Relaxed structures: P-3m1 ZrSe2(0001) on P63/m Sr3GaN3(0001)

4 cells of ZrSe2(0001) on 1 of Sr3GaN3(0001), with [1-210] along [11-20]; the film is strained by −0.6% and −0.6% in the plane and +1.5% along its normal. The learned potential PET-MAD placed the film on the substrate, for up to three pairs of terminations. DFT then relaxed up to 6 Å on each side of the interface, with the rest of the substrate held and the rest of the film rigid, and the same atoms of each slab alone.

The interface (9 Ga, 27 N, 32 Se, 27 Sr and 16 Zr atoms), relaxed in r2SCAN+rVV10:
111
Lattice="7.5487 0 0 -3.7743 6.5373 0 0 0 60.48" pbc="T T F"
Ga 3.77 2.177 7.07
N 2.725 0.563 7.234
N 5.687 2.08 7.237
Sr 0.81 2.263 7.22
N 2.894 3.886 7.237
Sr -2.224 4.703 7.222
Sr 1.408 6.108 7.218
N 0.778 2.618 9.845
Ga -0.002 4.359 9.834
N -1.901 4.553 9.844
N 1.117 5.906 9.846
Sr 2.437 0.483 9.87
Sr 5.912 1.869 9.87
Sr 2.974 4.186 9.871
N 2.675 0.616 12.562
N 5.677 2.008 12.562
Ga 3.774 2.179 12.562
Sr 0.797 2.339 12.562
N 2.971 3.913 12.562
Sr -2.147 4.678 12.562
Sr 1.35 6.058 12.562
Sr 2.424 0.479 15.262
Sr 5.922 1.86 15.262
N 0.804 2.625 15.262
Sr 2.977 4.199 15.262
Ga 0 4.358 15.262
N -1.903 4.529 15.262
N 1.099 5.921 15.262
N 2.675 0.616 17.963
N 5.677 2.008 17.963
Ga 3.774 2.179 17.963
Sr 0.797 2.339 17.963
N 2.971 3.913 17.963
Sr -2.147 4.678 17.963
Sr 1.35 6.058 17.963
Sr 2.424 0.479 20.663
Sr 5.922 1.86 20.663
N 0.804 2.625 20.663
Sr 2.977 4.199 20.663
Ga 0 4.358 20.663
N -1.903 4.529 20.663
N 1.099 5.921 20.663
N 2.675 0.616 23.364
N 5.677 2.008 23.364
Ga 3.774 2.179 23.364
Sr 0.797 2.339 23.364
N 2.971 3.913 23.364
Sr -2.147 4.678 23.364
Sr 1.35 6.058 23.364
Sr 2.43 0.482 26.052
Sr 5.921 1.863 26.053
N 0.792 2.623 26.078
Sr 2.978 4.196 26.052
Ga 0.002 4.36 26.099
N -1.898 4.543 26.077
N 1.111 5.913 26.078
N 2.738 0.594 28.6
N 5.675 2.075 28.604
N 2.923 3.878 28.602
Ga 3.778 2.183 28.72
Sr 0.797 2.296 28.805
Sr -2.18 4.708 28.803
Sr 1.398 6.08 28.805
Se 0.026 4.367 31.551
Se 1.917 1.069 31.663
Se 5.712 1.113 31.662
Se 3.777 4.379 31.663
Zr 3.813 0.027 33.235
Zr -1.881 3.279 33.235
Zr 1.924 3.256 33.237
Zr 0.026 0.008 33.298
Se 0.014 2.219 34.812
Se 3.801 2.189 34.806
Se 1.893 5.432 34.812
Se -1.831 5.453 34.813
Se 1.914 1.111 37.85
Se 5.689 1.111 37.85
Se 0.027 4.379 37.85
Se 3.801 4.379 37.85
Zr 0.027 0.021 39.43
Zr 3.801 0.021 39.43
Zr -1.86 3.289 39.43
Zr 1.914 3.289 39.43
Se 0.027 2.2 41.011
Se 3.801 2.2 41.011
Se -1.86 5.469 41.011
Se 1.914 5.469 41.011
Se 1.914 1.111 44.136
Se 5.689 1.111 44.136
Se 0.027 4.379 44.136
Se 3.801 4.379 44.136
Zr 0.027 0.021 45.717
Zr 3.801 0.021 45.717
Zr -1.86 3.289 45.717
Zr 1.914 3.289 45.717
Se 0.027 2.2 47.297
Se 3.801 2.2 47.297
Se -1.86 5.469 47.297
Se 1.914 5.469 47.297
Se 1.914 1.11 50.306
Se 5.688 1.11 50.306
Se 0.026 4.379 50.306
Se 3.801 4.379 50.306
Zr 0.034 0.012 51.873
Zr 3.808 0.012 51.873
Zr -1.854 3.28 51.873
Zr 1.921 3.28 51.873
Se 0.029 2.2 53.445
Se 3.804 2.2 53.445
Se -1.858 5.469 53.445
Se 1.917 5.469 53.445

The strained slab of P-3m1 ZrSe2(0001) alone (32 Se and 16 Zr atoms), relaxed in r2SCAN+rVV10:
48
Lattice="7.5487 0 0 -3.7743 6.5373 0 0 0 35.84" pbc="T T F"
Se 1.921 1.118 7.046
Se 5.695 1.118 7.046
Se 0.034 4.386 7.046
Se 3.808 4.386 7.046
Zr 0.032 0.024 8.619
Zr 3.806 0.024 8.619
Zr -1.855 3.293 8.619
Zr 1.919 3.293 8.619
Se 0.034 2.21 10.187
Se 3.808 2.21 10.187
Se -1.853 5.479 10.187
Se 1.921 5.479 10.187
Se 1.924 1.12 13.199
Se 5.698 1.12 13.199
Se 0.037 4.389 13.199
Se 3.811 4.389 13.199
Zr 0.037 0.031 14.78
Zr 3.811 0.031 14.78
Zr -1.851 3.299 14.78
Zr 1.924 3.299 14.78
Se 0.037 2.21 16.36
Se 3.811 2.21 16.36
Se -1.851 5.479 16.36
Se 1.924 5.479 16.36
Se 1.924 1.12 19.486
Se 5.698 1.12 19.486
Se 0.037 4.389 19.486
Se 3.811 4.389 19.486
Zr 0.037 0.031 21.066
Zr 3.811 0.031 21.066
Zr -1.851 3.299 21.066
Zr 1.924 3.299 21.066
Se 0.037 2.21 22.646
Se 3.811 2.21 22.646
Se -1.851 5.479 22.646
Se 1.924 5.479 22.646
Se 1.923 1.12 25.655
Se 5.698 1.12 25.655
Se 0.036 4.388 25.655
Se 3.811 4.388 25.655
Zr 0.043 0.021 27.223
Zr 3.817 0.021 27.223
Zr -1.844 3.29 27.223
Zr 1.93 3.29 27.223
Se 0.039 2.21 28.794
Se 3.813 2.21 28.794
Se -1.848 5.479 28.794
Se 1.926 5.479 28.794
